CaBiSe2F (P4/nmm)

CaBiSe2F was built from BaBiSe2F (P4/nmm; itself a constructed crystal) by replacing Ba by Ca.

VASP relaxed the cell in HSE06, with PBE PAW potentials (F, Ca_sv, Se, Bi_d), a 520 eV cutoff, Gaussian smearing of 0.02 eV, 25% exact exchange screened at 0.2 1/Å, and energies, forces and stresses corrected to twice the k-points along each axis by r2SCAN's change. A copy was also relaxed with r2SCAN (VASP) and the machine-learned potential SevenNet-l3i5.

Computing times, on virtual CPUs of a shared Intel Xeon server
Method | k-points | One run
HSE06 (VASP) | 3×3×1 | 4.6 min on 2 CPUs
r2SCAN (VASP) | 6×6×2 | 3.4 min on 4 CPUs
SCAN+rVV10 (VASP) | 6×6×2 | 7.5 min on 2 CPUs
MS2 (VASP) | 6×6×2 | 15 min on 1 CPU
SevenNet-l3i5 | n/a | under 1 s on 1 CPU
One run is the wall time to compute the 10-atom cell from scratch, at fixed geometry with those k-points, plus any analysis of its bands, orbitals and charges, which differs between methods. Semilocal runs correct the energies, forces and stresses of HSE06 (VASP) for a coarse k-mesh, and a single run's time leaves them out.

Spin-orbit coupling is left out of the properties listed below, though the crystal holds Bi. Optical values are for the mean permittivity over polarisations, from direct transitions, broadened by 0.1 eV or more, and lack excitons, local fields and phonons. They have a k-mesh of their own (10×10×4), which can leave them a few per cent off. For HSE06 they come from its own bands, often on a coarser mesh. The onset of absorption is not the band gap. In tests on known crystals, it was typically 23% too low in PBEsol and 8% too low in r2SCAN, but 9% too high with the hybrid HSE06. The HSE06 k-mesh is coarse, which can put its gap about 0.1 eV off.

The crystal is tetragonal (P4/nmm). Its primitive cell in extended XYZ format, in Å:
10
Lattice="2.8635 0 2.8635 2.8635 0 -2.8635 0 14.5507 0" pbc="T T T"
F 0 0 0
F 2.864 0 0
Se 1.432 5.76 1.432
Se 1.432 8.791 -1.432
Se 1.432 11.942 1.432
Se 1.432 2.609 -1.432
Ca 1.432 1.29 1.432
Ca 1.432 13.261 -1.432
Bi 1.432 9.317 1.432
Bi 1.432 5.233 -1.432

Property | Method and value
Band gap (eV) | HSE06 gives 0.94, r2SCAN gives 0.89
Formation energy (eV/atom) | HSE06 gives −1.817, r2SCAN gives −1.908, SevenNet-l3i5 gives −1.724
Volume per atom (Å³) | HSE06 gives 23.86, r2SCAN gives 23.92, SevenNet-l3i5 gives 24.38
Onset of strong absorption (10 per μm), in eV | HSE06 gives 1.44, r2SCAN gives 1.20

In HSE06 the gap is nearly direct. PBEsol in the program VASP disagrees on the band gap, giving 0.60 eV. MS2 in the program VASP disagrees on the band gap, giving 0.62 eV.

At 0 K, PBEsol in the program VASP finds no imaginary vibration at the zone centre.